Relaxed crystal structures

Cs2CuTaSe4 (Fddd), relaxed in r2SCAN:
{"group": "Fddd", "origin": 2, "cell": {"a": 5.779, "b": 14.806, "c": 25.671}, "sites": [["Ta", "8a", 0.125, 0.125, 0.125], ["Cu", "8b", 0.125, 0.125, 0.625], ["Cs", "16g", 0.125, 0.125, 0.4479], ["Se", "32h", 0.8803, 0.2194, 0.1781]]}

BaAgCuSiTe4 (P31), relaxed in r2SCAN:
{"group": "P3_1", "cell": {"a": 7.059, "c": 17.718}, "sites": [["Si", "3a", 0.718, -0.0028, 0.3333], ["Ba", "3a", 0.5267, -0.0006, 0.8358], ["Cu", "3a", 0.4229, 0.3389, 0.251], ["Ag", "3a", 0.3466, 0.4278, 0.741], ["Te", "3a", 0.109, 0.3079, 0.3369], ["Te", "3a", 0.3451, 0.0919, 0.6573], ["Te", "3a", 0.5024, 0.0266, 0.225], ["Te", "3a", 0.0157, 0.5147, 0.7812]]}

KCuHgSiTe4 (P31), relaxed in r2SCAN:
{"group": "P3_1", "cell": {"a": 7.059, "c": 17.799}, "sites": [["Si", "3a", 0.7241, 0.0032, 0.3333], ["K", "3a", 0.4997, -0.0044, 0.837], ["Cu", "3a", 0.4212, 0.3339, 0.2516], ["Hg", "3a", 0.3281, 0.4211, 0.7398], ["Te", "3a", 0.1179, 0.3023, 0.3433], ["Te", "3a", 0.3373, 0.091, 0.6513], ["Te", "3a", 0.4888, 0.0123, 0.2285], ["Te", "3a", -0.0114, 0.5012, 0.7806]]}

BaAgCuGeTe4 (P31), relaxed in r2SCAN:
{"group": "P3_1", "cell": {"a": 7.115, "c": 17.857}, "sites": [["Ge", "3a", 0.7181, -0.0008, 0.3333], ["Ba", "3a", 0.5259, -0.0024, 0.8368], ["Cu", "3a", 0.43, 0.344, 0.25], ["Ag", "3a", 0.3515, 0.4346, 0.7398], ["Te", "3a", 0.1202, 0.3144, 0.3359], ["Te", "3a", 0.3529, 0.0989, 0.6593], ["Te", "3a", 0.4995, 0.0307, 0.2219], ["Te", "3a", 0.0175, 0.5068, 0.7831]]}

Rb2CuTaTe4 (Fddd), relaxed in r2SCAN:
{"group": "Fddd", "origin": 2, "cell": {"a": 6.1, "b": 14.925, "c": 26.619}, "sites": [["Cu", "8a", 0.125, 0.125, 0.125], ["Ta", "8b", 0.125, 0.125, 0.625], ["Rb", "16g", 0.125, 0.125, 0.4446], ["Te", "32h", 0.8742, 0.2258, 0.1817]]}

SrAgCuSiTe4 (P31), relaxed in r2SCAN:
{"group": "P3_1", "cell": {"a": 6.988, "c": 17.564}, "sites": [["Si", "3a", 0.7125, -0.0054, 0.3333], ["Sr", "3a", 0.5168, 0.0008, 0.8376], ["Cu", "3a", 0.4179, 0.3342, 0.2502], ["Ag", "3a", 0.3442, 0.4253, 0.7414], ["Te", "3a", 0.1065, 0.3086, 0.3361], ["Te", "3a", 0.352, 0.0921, 0.6597], ["Te", "3a", 0.4915, 0.0175, 0.2243], ["Te", "3a", 0.0104, 0.5062, 0.7819]]}

Ba2SrAg3Cu3Si3Te12 (P1), relaxed in r2SCAN:
{"group": "P1", "cell": {"a": 7.058, "b": 7.028, "c": 17.649, "alpha": 90.05, "beta": 90.02, "gamma": 120.2}, "sites": [["Si", "1a", 0.716, 0.9965, 0.3333], ["Si", "1a", 0.0051, 0.722, 0.6691], ["Si", "1a", 0.2796, 0.2795, -0.0035], ["Sr", "1a", 0.5238, -0.0032, 0.8359], ["Ba", "1a", -0.0049, 0.5221, 0.1656], ["Ba", "1a", 0.4722, 0.476, 0.5054], ["Cu", "1a", 0.4176, 0.3356, 0.2505], ["Cu", "1a", 0.6635, 0.0855, 0.5833], ["Cu", "1a", 0.9127, 0.5701, 0.9188], ["Ag", "1a", 0.3499, 0.4362, 0.7381], ["Ag", "1a", 0.5772, 0.9194, 0.0777], ["Ag", "1a", 0.0794, 0.6557, 0.4068], ["Te", "1a", 0.1073, 0.309, 0.3366], ["Te", "1a", 0.7022, 0.8147, 0.6738], ["Te", "1a", 0.2133, 0.8914, -0.002], ["Te", "1a", 0.3561, 0.0909, 0.6634], ["Te", "1a", 0.9023, 0.2369, 0.986], ["Te", "1a", 0.7431, 0.6525, 0.3237], ["Te", "1a", 0.4955, 0.0215, 0.2254], ["Te", "1a", 0.9735, 0.4814, 0.5582], ["Te", "1a", 0.5283, 0.5024, 0.8897], ["Te", "1a", 0.0137, 0.5074, 0.7819], ["Te", "1a", 0.4795, 0.4945, 0.1134], ["Te", "1a", 0.4977, 0.9867, 0.4479]]}

BaAgCuSiTe4 (Cc), relaxed in r2SCAN:
{"group": "Cc", "cell": {"a": 7.186, "b": 11.948, "c": 11.872, "beta": 89.07}, "sites": [["Ba", "4a", 0, 0.0026, 0], ["Si", "4a", 0.4026, 0.1437, 0.2539], ["Cu", "4a", 0.9072, 0.2789, 0.1433], ["Ag", "4a", 0.9161, 0.2859, 0.379], ["Te", "4a", 0.258, 0.2548, 0.096], ["Te", "4a", 0.2847, 0.2401, 0.4316], ["Te", "4a", 0.2508, 0.9524, 0.2467], ["Te", "4a", 0.7488, 0.1082, 0.2446]]}
